Relaxed structures from a DFT study of gaseous AlMe2(OCH2CF3); name: dimethyl(2,2,2-trifluoroethoxo)aluminium

They can include metastable forms and fragments. An ion may have rearranged or come apart. Learned potentials proposed many of the starting structures.

The neutral form of AlMe2(OCH2CF3) (1 Al, 4 C, 3 F, 8 H and 1 O atoms, singlet), relaxed in ωB97X-D3(BJ):
17
pbc="F F F"
Al -0.731 -0.711 -0.158
C -0.833 -2.583 -0.656
H -1.857 -2.981 -0.558
H -0.491 -2.755 -1.688
H -0.193 -3.192 0.007
C -1.667 0.116 1.333
H -1.566 1.213 1.364
H -1.277 -0.273 2.29
H -2.744 -0.123 1.313
F 1.677 0.636 1.123
C 1.997 1.358 0.016
F 3.009 0.714 -0.589
F 2.46 2.551 0.434
C 0.78 1.52 -0.888
O 0.231 0.281 -1.186
H 0.083 2.193 -0.354
H 1.12 2.035 -1.803

The cation of AlMe2(OCH2CF3) (1 Al, 4 C, 3 F, 8 H and 1 O atoms, charge +1, doublet), relaxed in ωB97X-D3(BJ):
17
pbc="F F F"
Al 0.216 -0.401 -0.487
C 2.191 0.522 -0.136
H 1.881 1.051 0.777
H 2.92 -0.288 -0.032
H 2.2 1.095 -1.074
C 0.725 -2.154 -1.109
H 1.298 -2.697 -0.343
H -0.209 -2.701 -1.325
H 1.323 -2.083 -2.03
F -0.594 -0.397 1.259
C -1.423 0.853 1.416
F -0.566 1.696 1.953
F -2.353 0.527 2.264
C -1.871 1.196 -0.003
O -0.843 0.868 -0.896
H -2.799 0.637 -0.211
H -2.095 2.276 -0.024

The anion of AlMe2(OCH2CF3) (1 Al, 4 C, 3 F, 8 H and 1 O atoms, charge -1, doublet), relaxed in ωB97X-D3(BJ):
17
pbc="F F F"
Al 1.029 -0.938 0.044
C 2.841 -0.107 -0.06
H 3.589 -0.802 -0.482
H 2.806 0.787 -0.715
H 3.209 0.22 0.928
C 0.284 -1.438 -1.754
H 0.968 -2.127 -2.283
H -0.7 -1.938 -1.703
H 0.17 -0.534 -2.385
F -1.744 1.761 2.552
C -2.083 1.448 1.284
F -1.799 2.529 0.525
F -3.443 1.319 1.272
C -1.421 0.173 0.781
O -0.056 0.295 0.775
H -1.792 -0.637 1.446
H -1.86 -0.01 -0.224

The neutral form of AlMe(OCH2CF3) (1 Al, 3 C, 3 F, 5 H and 1 O atoms, doublet), relaxed in ωB97X-D3(BJ):
13
pbc="F F F"
Al -0.029 1.003 1.245
C 0.767 2.742 0.819
H 0.002 3.378 0.342
H 1.584 2.598 0.092
H 1.164 3.27 1.699
F 0.78 -1.726 -1.77
C 0.095 -2.086 -0.671
F -0.367 -3.338 -0.866
F 0.98 -2.135 0.352
C -1.057 -1.136 -0.365
O -0.591 0.151 -0.135
H -1.731 -1.156 -1.239
H -1.598 -1.566 0.497

The cation of AlMe(OCH2CF3) (1 Al, 3 C, 3 F, 5 H and 1 O atoms, charge +1, singlet), relaxed in ωB97X-D3(BJ):
13
pbc="F F F"
Al -0.169 -0.618 0.643
C -1.036 -1.358 2.159
H -0.805 -2.431 2.248
H -2.128 -1.234 2.076
H -0.702 -0.849 3.078
F -0.933 1.092 -2.071
C 0.114 1.338 -1.337
F -0.468 1.131 0.112
F 0.436 2.588 -1.354
C 1.245 0.313 -1.405
O 0.896 -0.82 -0.653
H 2.164 0.792 -1.029
H 1.385 0.056 -2.468

The anion of AlMe(OCH2CF3) (1 Al, 3 C, 3 F, 5 H and 1 O atoms, charge -1, singlet), relaxed in ωB97X-D3(BJ):
13
pbc="F F F"
Al 0.015 -1.896 0.262
C -0.913 -1.822 2.067
H -1.266 -2.808 2.424
H -1.785 -1.138 2.023
H -0.221 -1.411 2.829
F -1.074 1.351 -1.897
C 0.153 1.684 -1.446
F -0.022 2.653 -0.518
F 0.801 2.276 -2.492
C 0.948 0.494 -0.926
O 0.327 -0.107 0.139
H 1.947 0.906 -0.667
H 1.089 -0.182 -1.798
